Relaxed structures: P-3m1 Ag2BaS2(0001) on R-3m KDyS2(10-11)

7 cells of Ag2BaS2(0001) on 4 of KDyS2(10-11), with [1-100] along [01-1-1]; the film is strained by +2.9% and +0.2% in the plane and −1.3% along its normal. The learned potential PET-MAD placed the film on the substrate, for up to three pairs of terminations. DFT then relaxed up to 6 Å on each side of the interface, with the rest of the substrate held and the rest of the film rigid, and the same atoms of each slab alone.

The interface (56 Ag, 28 Ba, 24 Dy, 24 K and 104 S atoms), relaxed in r2SCAN+rVV10:
236
Lattice="-2.0092 7.3659 0 -14.0643 -7.3659 0 0 0 64" pbc="T T F"
K -12.079 -3.037 7.692
K -6.052 4.329 7.692
S -14.031 -0.854 8.528
S -5.994 -0.854 8.528
S -10.078 -0.919 8.573
S -2.042 -0.919 8.573
Dy -14.079 -6.944 9.604
Dy -8.052 0.422 9.604
Dy -12.041 0.496 9.65
Dy -4.005 0.496 9.65
S -12.075 -5.079 10.328
S -6.047 2.287 10.328
S -10.027 2.226 10.388
S -1.99 2.226 10.388
K -14.105 -2.801 11.085
K -10.004 -2.817 11.106
K -6.068 -2.801 11.085
K -3.977 4.549 11.106
S -12.066 -0.488 12.1
S -8.026 -0.488 12.09
S -4.029 -0.488 12.1
S -1.998 6.878 12.09
Dy -12.057 -6.123 12.922
Dy -10.042 1.224 12.929
Dy -6.03 1.242 12.922
Dy -2.005 1.224 12.929
S -14.064 -4.503 13.846
S -10.046 -4.503 13.846
S -8.037 2.863 13.846
S -4.018 2.863 13.846
K -12.055 -2.192 14.652
K -8.037 -2.192 14.652
K -6.028 5.174 14.652
K -2.009 5.174 14.652
S -14.064 0.118 15.458
S -10.046 0.118 15.458
S -6.028 0.118 15.458
S -2.009 0.118 15.458
Dy -14.064 -5.601 16.37
Dy -12.055 1.765 16.37
Dy -8.037 1.765 16.37
Dy -4.018 1.765 16.37
S -12.055 -3.955 17.282
S -8.037 -3.955 17.282
S -6.028 3.411 17.282
S -2.009 3.411 17.282
K -14.064 -1.644 18.089
K -10.046 -1.644 18.089
K -6.028 -1.644 18.089
K -4.018 5.722 18.089
S -14.064 -6.699 18.895
S -12.055 0.666 18.895
S -8.037 0.666 18.895
S -4.018 0.666 18.895
Dy -12.055 -5.053 19.807
Dy -10.046 2.313 19.807
Dy -6.028 2.313 19.807
Dy -2.009 2.313 19.807
S -14.064 -3.407 20.719
S -10.046 -3.407 20.719
S -8.037 3.959 20.719
S -4.018 3.959 20.719
K -12.055 -1.096 21.525
K -8.037 -1.096 21.525
K -4.018 -1.096 21.525
K -2.009 6.27 21.525
S -12.055 -6.152 22.331
S -10.046 1.214 22.331
S -6.028 1.214 22.331
S -2.009 1.214 22.331
Dy -10.041 -4.532 23.24
Dy -4.029 2.865 23.223
Dy -14.062 -4.519 23.251
Dy -8.039 2.852 23.257
S -8.053 -2.858 24.12
S -12.047 -2.844 24.138
S -6.031 4.54 24.114
S -2.007 4.547 24.116
K -6.099 -0.48 24.955
K -1.977 -0.46 24.992
K -14.094 -0.488 25.089
K -9.991 -0.494 25.059
S -14.095 -5.526 25.801
S -12.049 1.751 25.826
S -8.027 1.818 25.808
S -4.023 1.847 25.774
Dy -12.011 -3.892 26.569
Dy -8.04 -3.838 26.605
Dy -6.075 3.563 26.602
Dy -2.045 3.571 26.569
S -6.059 -2.283 27.392
S -4.052 5.095 27.448
S -10.047 -2.363 27.467
S -14.032 -2.412 27.57
K -4.252 -0.034 28.094
K -11.806 -0.108 28.674
Ag -14.995 -0.711 28.944
Ag -13.671 -3.892 29.756
Ag -3.519 5.947 29.783
Ag -9.471 -3.004 29.869
Ag -5.616 -2.397 29.9
Ag -8.284 1.163 30.137
Ag -3.934 2.335 30.292
S -13.144 -6.31 30.487
S -6.385 2.862 30.458
S -10.626 2.015 30.551
S -2.142 3.999 30.707
S -7.666 -1.224 30.776
S -11.898 -2.328 30.864
S -3.355 -0.151 30.877
Ba -11.19 -4.785 32.444
Ba -14.392 -1.559 32.492
Ba -1.413 1.565 32.549
Ba -10.125 -0.537 32.558
Ba -5.82 0.48 32.596
Ba -8.983 3.667 32.597
Ba -4.689 4.709 32.639
S -13.684 -4.028 34.347
S -9.412 -3.002 34.367
S -5.116 -1.952 34.393
S -12.581 0.167 34.373
S -8.267 1.218 34.387
S -3.946 2.252 34.372
S -2.804 6.463 34.365
Ag -13.019 -6.506 35.229
Ag -11.871 -2.297 35.229
Ag -7.566 -1.245 35.229
Ag -3.261 -0.193 35.229
Ag -10.723 1.912 35.229
Ag -6.418 2.964 35.229
Ag -2.112 4.016 35.229
Ag -13.736 -4.054 37.002
Ag -9.43 -3.001 37.002
Ag -5.125 -1.949 37.002
Ag -12.588 0.156 37.002
Ag -8.282 1.208 37.002
Ag -3.977 2.26 37.002
Ag -2.829 6.469 37.002
S -13.058 -6.508 37.858
S -11.91 -2.299 37.858
S -7.604 -1.247 37.858
S -3.299 -0.195 37.858
S -10.762 1.91 37.858
S -6.456 2.962 37.858
S -2.151 4.014 37.858
Ba -11.226 -4.754 39.672
Ba -14.383 -1.597 39.672
Ba -10.078 -0.545 39.672
Ba -5.772 0.507 39.672
Ba -1.467 1.559 39.672
Ba -8.93 3.664 39.672
Ba -4.624 4.716 39.672
S -13.7 -4.052 41.485
S -9.395 -3 41.485
S -5.089 -1.948 41.485
S -12.552 0.157 41.485
S -8.246 1.209 41.485
S -3.941 2.262 41.485
S -2.793 6.471 41.485
Ag -13.019 -6.506 42.339
Ag -11.871 -2.297 42.339
Ag -7.566 -1.245 42.339
Ag -3.261 -0.193 42.339
Ag -10.723 1.912 42.339
Ag -6.418 2.964 42.339
Ag -2.112 4.016 42.339
Ag -13.736 -4.054 44.111
Ag -9.43 -3.001 44.111
Ag -5.125 -1.949 44.111
Ag -12.588 0.156 44.111
Ag -8.282 1.208 44.111
Ag -3.977 2.26 44.111
Ag -2.829 6.469 44.111
S -13.058 -6.508 44.968
S -11.91 -2.299 44.968
S -7.604 -1.247 44.968
S -3.299 -0.195 44.968
S -10.762 1.91 44.968
S -6.456 2.962 44.968
S -2.151 4.014 44.968
Ba -11.226 -4.754 46.782
Ba -14.383 -1.597 46.782
Ba -10.078 -0.545 46.782
Ba -5.772 0.507 46.782
Ba -1.467 1.559 46.782
Ba -8.93 3.664 46.782
Ba -4.624 4.716 46.782
S -13.7 -4.052 48.595
S -9.395 -3 48.595
S -5.089 -1.948 48.595
S -12.552 0.157 48.595
S -8.246 1.209 48.595
S -3.941 2.262 48.595
S -2.793 6.471 48.595
Ag -13.019 -6.506 49.449
Ag -11.871 -2.297 49.449
Ag -7.566 -1.245 49.449
Ag -3.261 -0.193 49.449
Ag -10.723 1.912 49.449
Ag -6.418 2.964 49.449
Ag -2.112 4.016 49.449
Ag -13.736 -4.054 51.221
Ag -9.43 -3.001 51.221
Ag -5.125 -1.949 51.221
Ag -12.588 0.156 51.221
Ag -8.282 1.208 51.221
Ag -3.977 2.26 51.221
Ag -2.829 6.469 51.221
S -13.05 -6.506 52.092
S -11.902 -2.297 52.092
S -7.597 -1.245 52.092
S -3.292 -0.193 52.092
S -10.754 1.912 52.092
S -6.449 2.964 52.092
S -2.143 4.016 52.092
Ba -11.21 -4.753 53.906
Ba -14.367 -1.597 53.906
Ba -10.062 -0.544 53.906
Ba -5.756 0.508 53.906
Ba -1.451 1.56 53.906
Ba -8.914 3.665 53.906
Ba -4.608 4.717 53.906
S -13.693 -4.051 55.807
S -9.387 -2.999 55.807
S -5.082 -1.946 55.807
S -12.545 0.158 55.807
S -8.239 1.21 55.807
S -3.934 2.263 55.807
S -2.786 6.472 55.807
Ag -13.002 -6.504 56.256
Ag -11.854 -2.295 56.256
Ag -7.549 -1.243 56.256
Ag -3.243 -0.191 56.256
Ag -10.706 1.914 56.256
Ag -6.401 2.966 56.256
Ag -2.095 4.019 56.256

The strained slab of P-3m1 Ag2BaS2(0001) alone (56 Ag, 28 Ba and 56 S atoms), relaxed in r2SCAN+rVV10:
140
Lattice="-2.0092 7.3659 0 -14.0643 -7.3659 0 0 0 40.32" pbc="T T F"
Ag -13.788 -4.049 7.132
Ag -9.485 -2.996 7.131
Ag -5.175 -1.943 7.128
Ag -12.639 0.162 7.129
Ag -8.335 1.212 7.131
Ag -4.029 2.265 7.129
Ag -2.882 6.475 7.132
S -13.097 -6.501 7.581
S -11.949 -2.293 7.582
S -7.644 -1.241 7.581
S -3.338 -0.187 7.58
S -10.801 1.917 7.582
S -6.496 2.969 7.58
S -2.189 4.022 7.58
Ba -11.276 -4.747 9.483
Ba -14.433 -1.589 9.481
Ba -10.127 -0.539 9.485
Ba -5.822 0.515 9.482
Ba -1.518 1.568 9.482
Ba -8.979 3.67 9.481
Ba -4.674 4.722 9.484
S -13.739 -4.046 11.296
S -9.433 -2.995 11.296
S -5.128 -1.943 11.296
S -12.591 0.163 11.296
S -8.284 1.216 11.297
S -3.98 2.267 11.296
S -2.831 6.476 11.296
Ag -13.044 -6.5 12.164
Ag -11.896 -2.291 12.164
Ag -7.591 -1.238 12.164
Ag -3.285 -0.186 12.164
Ag -10.748 1.919 12.164
Ag -6.443 2.971 12.164
Ag -2.137 4.023 12.164
Ag -13.761 -4.047 13.937
Ag -9.455 -2.994 13.937
Ag -5.15 -1.942 13.937
Ag -12.613 0.162 13.937
Ag -8.307 1.215 13.937
Ag -4.002 2.267 13.937
Ag -2.854 6.476 13.937
S -13.083 -6.502 14.793
S -11.935 -2.292 14.793
S -7.629 -1.24 14.793
S -3.324 -0.188 14.793
S -10.787 1.917 14.793
S -6.481 2.969 14.793
S -2.176 4.021 14.793
Ba -11.251 -4.747 16.607
Ba -14.408 -1.591 16.607
Ba -10.102 -0.538 16.607
Ba -5.797 0.514 16.607
Ba -1.492 1.566 16.607
Ba -8.954 3.671 16.607
Ba -4.649 4.723 16.607
S -13.725 -4.045 18.421
S -9.419 -2.993 18.421
S -5.114 -1.941 18.421
S -12.577 0.164 18.421
S -8.271 1.216 18.421
S -3.966 2.269 18.421
S -2.818 6.478 18.421
Ag -13.044 -6.5 19.274
Ag -11.896 -2.291 19.274
Ag -7.591 -1.238 19.274
Ag -3.285 -0.186 19.274
Ag -10.748 1.919 19.274
Ag -6.443 2.971 19.274
Ag -2.137 4.023 19.274
Ag -13.761 -4.047 21.047
Ag -9.455 -2.994 21.047
Ag -5.15 -1.942 21.047
Ag -12.613 0.162 21.047
Ag -8.307 1.215 21.047
Ag -4.002 2.267 21.047
Ag -2.854 6.476 21.047
S -13.083 -6.502 21.903
S -11.935 -2.292 21.903
S -7.629 -1.24 21.903
S -3.324 -0.188 21.903
S -10.787 1.917 21.903
S -6.481 2.969 21.903
S -2.176 4.021 21.903
Ba -11.251 -4.747 23.717
Ba -14.408 -1.591 23.717
Ba -10.102 -0.538 23.717
Ba -5.797 0.514 23.717
Ba -1.492 1.566 23.717
Ba -8.954 3.671 23.717
Ba -4.649 4.723 23.717
S -13.725 -4.045 25.53
S -9.419 -2.993 25.53
S -5.114 -1.941 25.53
S -12.577 0.164 25.53
S -8.271 1.216 25.53
S -3.966 2.269 25.53
S -2.818 6.478 25.53
Ag -13.044 -6.5 26.384
Ag -11.896 -2.291 26.384
Ag -7.591 -1.238 26.384
Ag -3.285 -0.186 26.384
Ag -10.748 1.919 26.384
Ag -6.443 2.971 26.384
Ag -2.137 4.023 26.384
Ag -13.761 -4.047 28.157
Ag -9.455 -2.994 28.157
Ag -5.15 -1.942 28.157
Ag -12.613 0.162 28.157
Ag -8.307 1.215 28.157
Ag -4.002 2.267 28.157
Ag -2.854 6.476 28.157
S -13.075 -6.5 29.027
S -11.927 -2.291 29.027
S -7.622 -1.238 29.027
S -3.316 -0.186 29.027
S -10.779 1.919 29.027
S -6.474 2.971 29.027
S -2.168 4.023 29.027
Ba -11.235 -4.746 30.842
Ba -14.392 -1.59 30.842
Ba -10.087 -0.537 30.842
Ba -5.781 0.515 30.842
Ba -1.476 1.567 30.842
Ba -8.938 3.672 30.842
Ba -4.633 4.724 30.842
S -13.718 -4.044 32.742
S -9.412 -2.992 32.742
S -5.107 -1.94 32.742
S -12.57 0.165 32.742
S -8.264 1.217 32.742
S -3.959 2.269 32.742
S -2.811 6.479 32.742
Ag -13.027 -6.497 33.192
Ag -11.879 -2.288 33.192
Ag -7.574 -1.236 33.192
Ag -3.268 -0.184 33.192
Ag -10.731 1.921 33.192
Ag -6.426 2.973 33.192
Ag -2.12 4.026 33.192
